Relaxed crystal structures

Ba2CrMoO6 (I4/mmm), relaxed in r2SCAN+U:
{"group": "I4/mmm", "cell": {"a": 5.722, "c": 7.873}, "sites": [["Ba", "4d", 0, 0.5, 0.25], ["Cr", "2a", 0, 0, 0], ["Mo", "2b", 0, 0, 0.5], ["O", "4e", 0, 0, 0.2566], ["O", "8h", 0.2494, 0.2494, 0]]}

V5Mo4Al (P4/mmm), relaxed in r2SCAN:
{"group": "P4/mmm", "cell": {"a": 3.094, "c": 15.016}, "sites": [["V", "1a", 0, 0, 0], ["V", "2g", 0, 0, 0.2008], ["V", "2g", 0, 0, 0.3965], ["Mo", "2h", 0.5, 0.5, 0.1014], ["Mo", "2h", 0.5, 0.5, 0.3047], ["Al", "1d", 0.5, 0.5, 0.5]]}
